Relaxed surfaces of ZnCMn3 (Pm-3m)

Miller indices refer to the conventional cell with roughly a = 3.9 Å. A slab's termination, or an adsorbate's site, needn't be the most stable one. Unless it was free, the lattice is the bulk crystal's, which may come from another functional.

A (100) slab (3 C, 9 Mn and 3 Zn atoms, net moment 30.6 μB), relaxed in r2SCAN with the first 5 atoms held:
15
Lattice="3.9703 0 0 0 3.9703 0 0 0 24.2058" pbc="T T F"
Mn 1.985 0 11.11
Mn 0 1.985 11.11
C 1.985 1.985 11.11
Zn 0 0 13.095
Mn 1.985 1.985 13.095
C 1.985 1.985 7.05
Mn 1.985 0 7.186
Mn 0 1.985 7.186
Zn 0 0 9.121
Mn 1.985 1.985 9.127
Mn 1.985 0 15.084
Mn 0 1.985 15.084
C 1.985 1.985 15.075
Zn 0 0 16.835
Mn 1.985 1.985 17.107

A (310) slab (9 C, 27 Mn and 9 Zn atoms, net moment 92.4 μB), relaxed in r2SCAN with the first 17 atoms held:
45
Lattice="3.9703 0 0 0 12.5552 0 0 0 25.5797" pbc="T T F"
Mn 1.985 1.883 10.907
Mn 1.985 8.161 10.907
Mn 0 0 11.534
C 1.985 0 11.534
Zn 0 6.278 11.534
Mn 1.985 4.394 12.162
Mn 1.985 10.672 12.162
Zn 0 2.511 12.79
Mn 0 8.789 12.79
C 1.985 8.789 12.79
Mn 1.985 0.628 13.418
Mn 1.985 6.905 13.418
Mn 0 5.022 14.045
C 1.985 5.022 14.045
Zn 0 11.3 14.045
Mn 1.985 3.139 14.673
Mn 1.985 9.416 14.673
Mn 1.985 0.638 7.271
C 1.985 11.263 7.674
Mn 0 11.24 7.868
Zn 0 5.034 8.113
Mn 1.985 3.17 8.364
Mn 1.985 9.456 8.49
Zn 0 1.275 8.988
Mn 0 7.603 8.991
C 1.985 7.556 8.951
Mn 1.985 5.689 9.546
Mn 1.985 11.889 9.684
Mn 0 3.733 10.323
C 1.985 3.789 10.277
Zn 0 10.032 10.303
Mn 0 1.297 15.297
C 1.985 1.267 15.292
Zn 0 7.547 15.288
Mn 1.985 11.925 15.825
Mn 1.985 5.5 16.035
Zn 0 3.719 16.388
Mn 0 10.073 16.535
C 1.985 10.051 16.617
Mn 1.985 8.109 17.125
Mn 1.985 1.862 17.243
Zn 0 0.004 17.568
Mn 0 6.182 17.816
C 1.985 6.292 17.824
Mn 1.985 11.073 18.385
